Relaxed structures from a DFT study of these cases:
- an O vacancy with added N near the interface of amorphous Al2O3 on amorphous InGaZnO4
- an O vacancy near the interface of amorphous Al2O3 on amorphous InGaZnO4

They can include metastable forms and reference structures, such as a clean host or a free molecule. Learned potentials proposed many of the starting structures, and made any amorphous part.

A periodic cell (Al52Ga20In20NO157Zn20, charge +2, net moment 1 μB), relaxed in HSE06:
270
Lattice="11 0 0 0 11 0 0 0 25.6374" pbc="T T T"
O 7.57 9.474 0.224
O 0.259 9.922 0.23
Ga 8.304 3.763 0.288
In 2.593 3.969 0.477
O 5.683 7.2 0.608
Zn 6.931 0.242 0.674
Zn 3.536 0.572 0.674
Ga 5.688 5.322 1.039
In 9.404 9.097 1.029
O 8.992 5.338 1.051
In 10.96 6.152 1.144
In 3.579 7.535 1.051
O 1.399 7.729 1.121
O 5.841 3.247 1.158
O 3.838 5.407 1.305
O 3.056 2.237 1.644
O 9.081 2.696 1.603
Zn 10.989 2.913 1.604
O 3.324 9.849 1.599
O 0.393 0.981 1.724
Zn 1.448 9.668 1.818
O 0.911 4.493 2.196
O 5.812 0.317 2.351
O 9.636 7.565 2.505
O 8.77 10.613 2.45
Ga 5.779 2.145 2.552
O 6.377 5.609 2.828
Zn 8.432 5.836 2.877
Ga 10.335 0.335 3.053
O 4.287 7.744 3.055
Ga 2.822 2.065 3.437
Zn 8.832 2.906 3.492
O 0.373 9.764 3.475
In 4.245 9.927 3.471
O 1.027 6.749 3.712
O 7.13 2.124 3.811
O 4.578 2.723 3.865
Zn 4.946 4.739 3.902
Ga 10.717 8.018 3.935
Ga 1.326 4.91 3.968
In 7.338 10.963 4.091
O 2.905 0.412 4.176
O 9.297 4.594 4.236
Zn 2.85 7.162 4.214
In 6.004 7.385 4.235
O 1.648 3.05 4.412
O 10.105 1.504 4.466
O 5.983 9.448 4.463
O 3.186 5.237 4.565
O 7.882 6.972 4.952
Zn 1.575 10.229 4.994
O 2.925 8.871 5.087
O 8.707 10.117 5.45
Ga 5.697 2.486 5.457
O 6.119 4.302 5.486
Zn 0.129 3.022 5.69
O 10.606 8.187 5.737
O 0.834 4.962 5.896
In 8.205 5.085 5.881
O 6.619 1.004 5.957
O 5.055 6.898 6.083
In 9.757 0.573 6.406
In 2.779 4.114 6.371
In 8.616 8.28 6.5
O 4.136 2.405 6.58
Zn 0.24 6.598 6.689
O 0.816 10.816 6.707
In 3.854 8.345 6.862
Zn 2.721 1.011 7.051
O 9.773 2.619 7.065
O 4.152 10.443 7.234
O 1.505 2.641 7.267
Zn 5.6 5.425 7.281
O 9.335 6.368 7.335
O 1.713 7.753 7.573
In 6.348 10.846 7.597
O 7.405 4.446 7.698
O 7.062 8.871 7.771
Ga 0.816 9.364 7.867
O 3.976 4.564 8.046
O 8.435 0.461 8.087
In 8.032 2.568 8.349
Ga 4.395 2.744 8.532
O 6.061 1.919 8.676
O 10.144 9.129 8.65
In 0.183 3.045 8.839
Zn 8.416 5.603 8.934
O 4.184 8.358 8.966
O 3.319 1.201 9.069
Ga 3.87 10.268 9.108
O 5.975 6.151 9.203
O 1.976 9.827 9.316
Zn 2.274 7.699 9.52
O 9.299 3.821 9.622
In 6.281 8.194 9.578
O 10.959 1.165 9.678
O 5.672 10.379 9.73
In 9.382 10.907 9.873
Zn 1.687 0.571 10.134
Ga 10.002 7.95 10.127
Ga 4.705 5.324 10.228
O 8.335 7.121 10.201
O 1.435 3.89 10.279
O 4.456 3.48 10.353
O 0.527 7.006 10.369
Zn 6.095 1.169 10.527
O 8.048 1.377 10.601
O 3.229 6.462 10.693
Ga 2.864 3.078 11.232
O 9.792 9.421 11.306
In 8.727 3.034 11.522
In 1.41 5.562 11.604
O 2.379 1.389 11.724
O 5.453 5.925 11.924
Zn 7.488 6.391 11.929
Ga 4.273 7.52 11.949
O 3.371 9.306 11.908
O 5.914 8.492 11.953
O 5.251 1.194 12.236
Zn 4.963 10.316 12.445
O 8.174 4.694 12.478
O 10.473 2.743 12.597
O 2.838 4.315 12.567
N 10.478 1.437 13.008
Ga 9.808 8.865 13.063
Ga 1.379 1.14 13.201
O 8.284 7.771 13.201
Zn 4.418 4.942 13.416
O 0.32 5.367 13.421
O 0.543 8.088 13.353
Ga 2.292 8.945 13.385
O 3.311 7.214 13.468
O 7.795 2.185 13.644
Ga 5.938 2.021 13.687
Ga 6.684 8.439 13.793
O 5.905 3.83 13.984
O 1.568 10.572 14.01
Al 7.763 4.062 14.09
O 6.225 10.18 14.095
Al 0.045 3.83 14.239
O 1.237 2.526 14.337
Al 0.548 6.73 14.527
O 9.571 9.936 14.521
In 9.249 1.068 14.849
O 9.396 3.693 14.924
O 7.49 5.549 15.073
O 3.128 9.087 15.127
O 5.777 7.572 15.234
Al 3.642 7.392 15.331
O 5.346 1.45 15.382
O 4.176 5.635 15.383
O 1.94 6.6 15.546
O 10.172 7.13 15.527
Al 6.157 10.906 15.702
Al 2.008 10.294 15.786
O 3.115 3.351 15.914
Al 5.869 5.67 15.873
Al 9.883 8.9 15.946
O 0.669 4.217 16.006
Al 1.463 2.463 16.14
Al 2.486 4.981 16.098
Al 8.62 6.451 16.133
O 7.813 0.286 16.221
O 2.267 0.92 16.324
O 10.572 1.842 16.441
O 8.249 8.249 16.363
O 0.464 9.565 16.421
Al 4.637 2.725 16.474
Al 9.797 3.494 16.736
O 5.789 4.07 16.81
O 5.523 9.7 16.805
Al 6.574 8.219 16.943
O 8.942 5.076 17.231
O 8.095 2.731 17.282
O 3.92 7.574 17.289
O 6.731 6.391 17.361
Al 7.313 4.246 17.672
O 2.72 10.063 17.665
Al 7.907 1.077 17.816
O 2.478 5.183 17.854
Al 4.191 9.216 17.86
O 4.311 1.866 17.956
O 1.555 2.546 18.066
Al 2.643 0.987 18.176
Al 0.958 9.514 18.152
Al 2.739 6.816 18.398
O 10.34 3.46 18.522
O 1.379 7.875 18.591
O 6.489 0.474 18.658
Al 10.915 1.742 18.686
Al 1.163 4.262 18.704
O 6.767 8.473 18.718
O 10.23 9.051 18.687
O 0.911 0.177 18.835
O 9.357 0.755 18.753
O 0.121 5.693 18.943
Al 7.222 6.763 19.168
Al 9.463 5.005 19.26
O 8.953 6.787 19.34
Al 10.702 7.388 19.332
O 7.482 4.692 19.36
Al 5.117 1.442 19.506
O 4.555 9.278 19.631
Al 9.483 10.269 19.707
Al 6.382 9.918 19.822
O 3.348 0.798 19.897
O 3.484 6.686 19.983
O 5.962 6.346 20.342
O 1.91 4.208 20.374
O 0.481 1.895 20.456
O 5.987 2.754 20.461
O 7.99 10.161 20.534
Al 0.987 0.175 20.744
Al 6.156 4.581 20.803
Al 4.867 7.716 20.768
O 2.034 9.71 20.841
O 5.574 0.297 20.898
O 9.779 4.668 20.98
Al 3.744 10.371 20.982
Al 2.967 5.441 21.107
O 0.098 7.431 21.053
O 10.439 10.395 21.124
Al 1.318 2.97 21.508
O 6.226 8.738 21.451
O 4.399 4.536 21.653
Al 6.607 1.622 21.825
Al 1.647 8.15 21.795
Al 0.072 5.744 21.855
O 3.629 8.293 21.99
O 1.851 6.277 22.179
Al 7.594 9.597 22.159
O 8.258 2.327 22.254
O 7.183 4.838 22.309
Al 8.854 4.171 22.41
O 1.015 0.461 22.545
O 2.71 2.43 22.512
O 0.484 3.98 22.651
O 3.865 10.912 22.771
Al 4.16 3.331 22.922
Al 10.608 10.241 22.897
O 7.003 0.092 23.018
O 9.068 9.066 23.003
O 5.609 2.343 23.135
O 9.799 5.911 23.123
Al 2.479 0.837 23.32
O 0.768 8.857 23.283
O 5.038 6.479 23.537
Al 4.157 7.945 23.623
Al 6.576 5.773 23.695
Al 5.355 10.857 23.741
Al 9.293 7.449 23.766
Al 8.697 1.711 23.871
O 9.996 0.532 24.186
O 9.316 3.529 24.193
O 7.587 7.169 24.179
O 5.377 9.146 24.233
Al 0.098 3.944 24.332
O 4.078 3.481 24.68
O 2.839 8.067 24.756
O 2.138 0.538 24.975
Al 5.721 2.641 25.023
Al 1.048 8.406 25.013
O 6.695 4.628 25.088
O 5.198 0.815 25.243
O 7.504 1.962 25.181
O 1.009 5.137 25.227
O 10.278 7.668 25.229
Al 6.564 8.23 25.175
O 0.576 2.581 25.332
Al 0.432 0.757 25.493

A periodic cell (Al52Ga20In20NO157Zn20, charge +1), relaxed in HSE06:
270
Lattice="11 0 0 0 11 0 0 0 25.6374" pbc="T T T"
O 7.58 9.472 0.223
O 0.269 9.92 0.234
Ga 8.312 3.762 0.296
In 2.596 3.965 0.475
O 5.701 7.197 0.623
Zn 6.929 0.236 0.675
Zn 3.545 0.567 0.675
In 9.412 9.094 1.039
Ga 5.693 5.317 1.053
O 8.994 5.337 1.065
In 10.964 6.15 1.146
In 3.588 7.532 1.052
O 1.405 7.725 1.116
O 5.843 3.238 1.166
O 3.842 5.407 1.29
O 3.054 2.233 1.638
O 9.085 2.696 1.61
Zn 10.994 2.904 1.609
O 3.337 9.833 1.586
O 0.393 0.975 1.728
Zn 1.461 9.66 1.824
O 0.914 4.488 2.19
O 5.813 0.308 2.342
O 9.64 7.556 2.51
O 8.786 10.598 2.466
Ga 5.799 2.134 2.564
O 6.38 5.59 2.844
Zn 8.437 5.822 2.901
Ga 10.349 0.323 3.072
O 4.296 7.728 3.057
Ga 2.825 2.056 3.434
Zn 8.843 2.888 3.508
O 0.386 9.75 3.477
In 4.26 9.911 3.463
O 1.04 6.743 3.697
O 7.149 2.097 3.816
O 4.585 2.702 3.87
Zn 4.966 4.716 3.938
Ga 10.726 8.004 3.938
Ga 1.331 4.901 3.962
O 2.899 0.387 4.133
In 7.355 10.947 4.114
Zn 2.863 7.147 4.222
O 9.292 4.58 4.254
In 6.008 7.365 4.26
O 1.642 3.037 4.401
O 6.004 9.425 4.438
O 10.11 1.488 4.482
O 3.191 5.218 4.555
O 7.88 6.947 4.988
Zn 1.591 10.214 5.001
O 2.944 8.859 5.086
Ga 5.664 2.452 5.49
O 6.12 4.26 5.517
O 8.721 10.115 5.485
Zn 0.107 3.019 5.688
O 10.603 8.165 5.732
O 6.563 0.948 5.942
O 0.83 4.961 5.878
In 8.212 5.055 5.919
O 5.037 6.874 6.093
In 2.763 4.097 6.364
In 9.758 0.575 6.461
In 8.628 8.273 6.539
O 4.089 2.376 6.576
Zn 0.249 6.593 6.7
O 0.83 10.805 6.705
In 3.85 8.335 6.88
Zn 2.671 0.996 7.088
O 9.722 2.635 7.051
O 1.468 2.644 7.254
Zn 5.594 5.414 7.322
O 4.128 10.429 7.251
O 9.357 6.346 7.354
O 1.711 7.756 7.574
In 6.339 10.839 7.626
O 7.402 4.448 7.74
O 7.034 8.848 7.775
Ga 0.806 9.367 7.89
O 3.949 4.544 8.033
O 8.417 0.445 8.118
In 8.018 2.56 8.417
Ga 4.352 2.737 8.54
O 6.021 1.919 8.646
O 10.119 9.112 8.618
In 0.171 3.052 8.845
Zn 8.467 5.564 8.967
O 4.171 8.353 8.985
O 3.286 1.192 9.081
Ga 3.85 10.261 9.127
O 5.919 6.138 9.225
O 1.957 9.812 9.341
O 10.967 1.103 9.505
Zn 2.256 7.688 9.53
In 6.268 8.177 9.595
O 9.322 3.809 9.652
O 5.652 10.389 9.742
In 9.365 10.955 9.957
Ga 9.978 7.944 10.095
Zn 1.65 0.559 10.168
O 8.314 7.107 10.188
O 1.445 3.881 10.265
Ga 4.677 5.307 10.276
O 0.496 6.985 10.345
O 4.421 3.462 10.364
Zn 6.038 1.206 10.522
O 7.988 1.448 10.532
O 3.201 6.459 10.713
Ga 2.83 3.042 11.272
O 9.772 9.399 11.285
In 8.794 2.962 11.604
In 1.373 5.54 11.596
O 2.293 1.374 11.755
O 5.431 5.928 11.945
Zn 7.486 6.365 11.927
O 5.905 8.494 11.936
O 3.366 9.31 11.904
Ga 4.256 7.527 11.952
O 5.209 1.218 12.237
O 8.143 4.672 12.464
Zn 4.944 10.333 12.45
O 10.542 2.871 12.61
O 2.826 4.319 12.566
N 10.32 1.367 12.828
Ga 9.808 8.853 13.049
Ga 1.159 1.131 13.182
O 8.278 7.761 13.182
O 0.546 8.085 13.337
Zn 4.381 4.962 13.438
O 0.325 5.374 13.427
Ga 2.283 8.968 13.385
O 3.311 7.231 13.481
O 7.747 2.219 13.624
Ga 5.901 2.06 13.679
Ga 6.683 8.44 13.771
O 5.873 3.866 14.024
O 1.561 10.584 14.004
Al 7.755 4.066 14.086
O 6.223 10.181 14.074
Al 0.04 3.789 14.177
O 1.243 2.506 14.352
Al 0.554 6.731 14.522
O 9.567 9.918 14.5
In 9.308 1.1 14.751
O 9.393 3.672 14.929
O 7.505 5.553 15.077
O 3.132 9.106 15.13
O 5.791 7.578 15.226
Al 3.636 7.408 15.335
O 5.349 1.457 15.376
O 4.171 5.656 15.399
O 10.179 7.141 15.519
O 1.937 6.618 15.558
Al 6.189 10.924 15.675
Al 2.007 10.322 15.764
O 3.124 3.369 15.916
Al 5.874 5.667 15.859
Al 9.89 8.913 15.928
O 0.669 4.225 16.006
Al 1.471 2.471 16.128
Al 2.469 4.989 16.099
Al 8.633 6.462 16.128
O 7.848 0.325 16.171
O 2.285 0.932 16.335
O 8.262 8.257 16.37
O 0.469 9.58 16.415
O 10.601 1.848 16.5
Al 4.646 2.738 16.464
Al 9.826 3.51 16.726
O 5.798 4.08 16.814
O 5.548 9.719 16.791
Al 6.581 8.223 16.929
O 8.96 5.096 17.235
O 8.113 2.753 17.294
O 3.932 7.595 17.289
O 6.736 6.397 17.357
Al 7.327 4.263 17.665
O 2.733 10.076 17.672
Al 7.934 1.088 17.779
Al 4.209 9.24 17.844
O 4.333 1.879 17.95
O 2.481 5.199 17.857
O 1.583 2.562 18.072
Al 0.971 9.527 18.14
Al 2.659 1.005 18.17
Al 2.748 6.832 18.39
O 10.36 3.483 18.526
O 6.518 0.484 18.644
Al 10.925 1.749 18.627
O 1.39 7.891 18.596
O 9.364 0.761 18.746
Al 1.171 4.269 18.702
O 6.768 8.479 18.712
O 10.244 9.062 18.689
O 0.921 0.184 18.832
O 0.138 5.71 18.963
Al 7.231 6.769 19.16
Al 9.478 5.019 19.252
O 8.962 6.801 19.344
Al 10.712 7.406 19.335
O 7.488 4.711 19.357
Al 5.144 1.458 19.489
O 4.566 9.297 19.626
Al 9.495 10.284 19.7
Al 6.398 9.933 19.805
O 3.368 0.821 19.891
O 3.495 6.695 19.977
O 5.973 6.362 20.346
O 0.487 1.904 20.439
O 1.92 4.216 20.376
O 6.002 2.768 20.462
O 8.002 10.159 20.528
Al 0.989 0.19 20.733
Al 6.17 4.596 20.799
Al 4.874 7.733 20.756
O 5.593 0.312 20.886
O 2.051 9.73 20.851
O 9.781 4.681 20.978
Al 3.758 10.4 20.965
Al 2.977 5.45 21.1
O 0.106 7.449 21.058
O 10.446 10.403 21.123
Al 1.322 2.971 21.497
O 6.227 8.752 21.454
O 4.409 4.549 21.654
Al 6.617 1.633 21.821
Al 0.079 5.752 21.845
Al 1.661 8.161 21.794
O 3.635 8.278 21.993
O 1.855 6.279 22.175
Al 7.603 9.602 22.151
O 8.269 2.332 22.257
O 7.193 4.842 22.313
Al 8.867 4.177 22.409
O 1.018 0.475 22.542
O 2.718 2.437 22.509
O 0.482 3.975 22.647
O 3.877 10.919 22.762
Al 4.169 3.338 22.918
Al 10.618 10.248 22.893
O 7.01 0.095 23.015
O 9.074 9.069 23.002
O 5.62 2.353 23.134
O 9.81 5.916 23.123
Al 2.486 0.841 23.314
O 0.779 8.866 23.286
O 5.047 6.473 23.566
Al 4.164 7.939 23.624
Al 6.586 5.768 23.704
Al 5.364 10.852 23.736
Al 9.301 7.453 23.764
Al 8.703 1.713 23.874
O 10.003 0.533 24.189
O 9.322 3.532 24.199
O 7.597 7.165 24.183
O 5.383 9.143 24.237
Al 0.105 3.939 24.33
O 4.083 3.479 24.678
O 2.846 8.065 24.756
O 2.147 0.536 24.97
Al 5.727 2.64 25.025
Al 1.056 8.407 25.014
O 6.703 4.622 25.097
O 5.202 0.813 25.235
O 7.51 1.959 25.184
O 1.012 5.135 25.225
O 10.283 7.67 25.23
Al 6.571 8.225 25.179
O 0.582 2.577 25.333
Al 0.441 0.753 25.496

A periodic cell (Al52Ga20In20NO157Zn20, charge +1), relaxed in HSE06:
270
Lattice="11 0 0 0 11 0 0 0 25.6374" pbc="T T T"
O 7.59 9.47 0.232
O 0.249 9.907 0.229
Ga 8.292 3.74 0.301
In 2.59 3.974 0.498
Zn 6.886 0.222 0.64
O 5.695 7.191 0.597
Zn 3.53 0.559 0.666
O 9 5.317 1.038
Ga 5.699 5.323 1.068
In 10.966 6.134 1.12
In 3.589 7.541 1.059
O 1.396 7.713 1.092
In 9.413 9.078 1.079
O 5.863 3.229 1.171
O 3.848 5.416 1.289
O 3.059 2.227 1.623
O 9.069 2.684 1.62
Zn 10.983 2.885 1.613
O 3.353 9.808 1.565
O 0.382 0.957 1.73
Zn 1.477 9.651 1.803
O 0.93 4.473 2.165
O 5.799 0.297 2.292
O 9.687 7.511 2.517
Ga 5.851 2.104 2.562
O 8.844 10.54 2.556
O 6.433 5.593 2.842
Zn 8.481 5.772 2.895
O 4.39 7.734 3.047
Ga 10.41 0.296 3.128
Ga 2.897 2.045 3.427
In 4.348 9.909 3.426
Zn 8.881 2.848 3.538
O 0.451 9.72 3.476
O 1.15 6.74 3.659
O 7.19 2.036 3.825
O 4.652 2.695 3.867
Ga 1.41 4.9 3.928
Ga 10.804 7.961 3.927
Zn 5.069 4.701 3.974
O 2.968 0.368 4.102
O 9.327 4.556 4.249
Zn 2.968 7.142 4.234
In 7.481 10.924 4.227
In 6.103 7.374 4.29
O 1.702 3.035 4.364
O 6.093 9.432 4.421
O 10.158 1.474 4.524
O 3.275 5.207 4.523
Zn 1.679 10.174 4.98
O 7.954 6.956 5.072
O 3.057 8.853 5.09
Ga 5.751 2.42 5.493
O 6.221 4.226 5.539
Zn 0.155 3.011 5.646
O 8.837 10.14 5.633
O 10.707 8.128 5.714
O 0.901 4.954 5.834
O 6.659 0.934 5.993
In 8.312 5.05 5.957
O 5.106 6.853 6.097
In 2.841 4.085 6.312
O 4.153 2.353 6.538
In 9.89 0.586 6.633
In 8.78 8.271 6.643
Zn 0.368 6.58 6.7
O 0.962 10.781 6.687
In 3.957 8.339 6.896
Zn 2.75 0.972 7.055
O 9.766 2.686 7.055
O 1.544 2.656 7.205
Zn 5.678 5.412 7.342
O 4.243 10.422 7.274
O 9.492 6.293 7.374
O 1.841 7.733 7.569
In 6.462 10.845 7.698
O 7.489 4.468 7.795
O 7.124 8.843 7.833
Ga 0.907 9.339 7.874
O 4.01 4.532 7.991
O 8.503 0.47 8.259
In 8.085 2.591 8.503
Ga 4.414 2.745 8.494
O 10.217 8.981 8.51
O 6.073 1.939 8.626
In 0.257 3.092 8.772
O 3.357 1.218 9.048
Zn 8.605 5.555 8.997
O 4.263 8.358 9.015
Ga 3.931 10.265 9.14
O 0.072 1.06 9.186
O 5.994 6.151 9.241
O 2.038 9.819 9.332
Zn 2.358 7.694 9.531
In 6.355 8.181 9.64
O 9.487 3.825 9.715
O 5.705 10.425 9.809
Zn 1.703 0.62 10.051
Ga 10.061 7.972 10.093
In 9.491 0.156 10.163
O 8.422 7.064 10.229
O 1.416 3.872 10.349
Ga 4.808 5.321 10.324
O 4.484 3.489 10.356
O 0.607 7.039 10.389
Zn 6.074 1.296 10.521
O 7.979 1.647 10.57
O 3.3 6.443 10.723
Ga 2.899 3.089 11.238
O 9.759 9.392 11.237
In 1.466 5.598 11.619
O 2.356 1.416 11.68
In 9.136 2.924 11.686
O 3.41 9.341 11.86
N 10.375 1.172 12.033
O 5.527 5.94 12.003
Zn 7.711 6.37 11.995
Ga 4.3 7.54 11.969
O 5.937 8.505 11.957
O 5.294 1.216 12.257
Zn 5.027 10.335 12.365
O 8.345 4.607 12.509
O 2.841 4.304 12.604
O 9.726 0.333 13.013
Ga 1.062 1.238 12.957
Ga 9.793 9.211 13.117
O 8.342 7.857 13.216
Ga 2.265 9.078 13.288
Zn 4.452 4.916 13.4
O 0.332 5.486 13.445
O 3.25 7.277 13.435
O 0.511 8.274 13.371
Ga 6.016 1.989 13.707
Ga 6.72 8.449 13.793
O 7.878 2.2 13.855
O 5.934 3.804 13.935
O 1.501 10.736 13.885
Al 7.761 4.065 14.103
O 6.239 10.187 14.099
O 0.802 2.539 14.213
Al 0.021 4.087 14.438
Al 0.555 6.913 14.507
O 9.427 9.789 14.842
In 9.22 0.903 14.974
O 9.381 3.914 15.009
O 3.086 9.184 15.046
O 7.425 5.573 15.063
O 5.748 7.589 15.233
O 4.135 5.67 15.334
Al 3.594 7.462 15.276
O 5.299 1.431 15.368
O 1.929 6.659 15.543
O 10.223 7.093 15.626
Al 1.926 10.377 15.632
Al 6.105 10.889 15.704
O 3.049 3.341 15.795
Al 5.808 5.699 15.865
Al 1.371 2.491 16.062
O 0.74 4.268 16.052
Al 2.502 5.019 16.061
Al 8.659 6.384 16.061
Al 9.87 8.812 16.231
O 7.711 0.289 16.313
O 2.163 0.957 16.275
O 10.463 1.885 16.443
Al 4.565 2.712 16.414
O 0.522 9.548 16.379
O 8.212 8.08 16.482
Al 9.595 3.46 16.801
O 5.697 4.062 16.753
O 5.502 9.681 16.81
Al 6.518 8.163 16.959
O 7.955 2.768 17.346
O 8.828 5.088 17.279
O 3.855 7.63 17.254
O 6.534 6.326 17.441
Al 7.16 4.321 17.7
O 2.733 10.151 17.68
O 2.485 5.196 17.83
Al 7.803 1.103 17.867
O 4.243 1.895 17.929
Al 4.166 9.25 17.859
O 1.487 2.557 18.03
Al 2.594 1.016 18.137
Al 1.01 9.544 18.088
Al 2.709 6.839 18.366
O 10.265 3.464 18.52
O 10.149 9.044 18.476
Al 1.124 4.285 18.633
O 1.347 7.906 18.584
O 6.395 0.481 18.687
O 9.295 0.771 18.744
Al 10.863 1.757 18.688
O 6.699 8.461 18.735
O 0.843 0.174 18.811
O 0.062 5.707 18.856
Al 9.404 5.025 19.246
Al 7.164 6.762 19.195
Al 10.664 7.392 19.279
O 7.414 4.717 19.395
O 8.905 6.809 19.366
Al 5.043 1.471 19.504
O 4.509 9.299 19.638
Al 9.453 10.246 19.631
Al 6.33 9.925 19.826
O 3.281 0.844 19.892
O 3.445 6.7 19.957
O 1.852 4.223 20.328
O 0.441 1.888 20.443
O 5.918 6.365 20.395
O 5.937 2.769 20.453
O 7.967 10.146 20.491
Al 0.96 0.166 20.712
Al 6.109 4.596 20.83
Al 4.821 7.736 20.768
O 2.025 9.715 20.822
O 5.51 0.319 20.906
O 9.751 4.679 20.957
O 0.083 7.439 20.994
O 10.428 10.33 21.049
Al 3.714 10.416 20.965
Al 2.924 5.446 21.072
O 6.18 8.772 21.448
Al 1.283 2.98 21.476
O 4.341 4.535 21.645
Al 6.569 1.639 21.819
Al 0.037 5.755 21.83
Al 1.632 8.148 21.773
O 3.589 8.262 21.999
Al 7.572 9.605 22.133
O 8.232 2.329 22.234
O 1.807 6.27 22.151
O 7.157 4.835 22.32
Al 8.836 4.18 22.401
O 0.975 0.441 22.511
O 2.665 2.432 22.502
O 0.442 3.973 22.629
O 3.821 10.908 22.764
Al 4.117 3.336 22.928
Al 10.579 10.223 22.857
O 6.973 0.096 22.99
O 9.043 9.065 22.97
O 5.581 2.367 23.124
O 9.769 5.928 23.093
Al 2.43 0.832 23.308
O 0.739 8.841 23.26
O 5.02 6.463 23.538
Al 4.145 7.932 23.626
Al 6.56 5.769 23.712
Al 5.325 10.847 23.715
Al 9.274 7.457 23.761
Al 8.684 1.712 23.853
O 9.971 0.513 24.154
O 9.297 3.528 24.175
O 7.572 7.172 24.171
O 5.372 9.141 24.227
Al 0.085 3.912 24.321
O 4.056 3.477 24.684
O 2.828 8.068 24.748
O 2.112 0.526 24.964
Al 5.707 2.647 25.024
Al 1.036 8.4 25.001
O 6.684 4.62 25.096
O 5.176 0.815 25.206
O 7.492 1.954 25.165
O 1.005 5.109 25.199
O 10.261 7.665 25.22
Al 6.568 8.237 25.179
O 0.527 2.548 25.323
Al 0.407 0.733 25.499
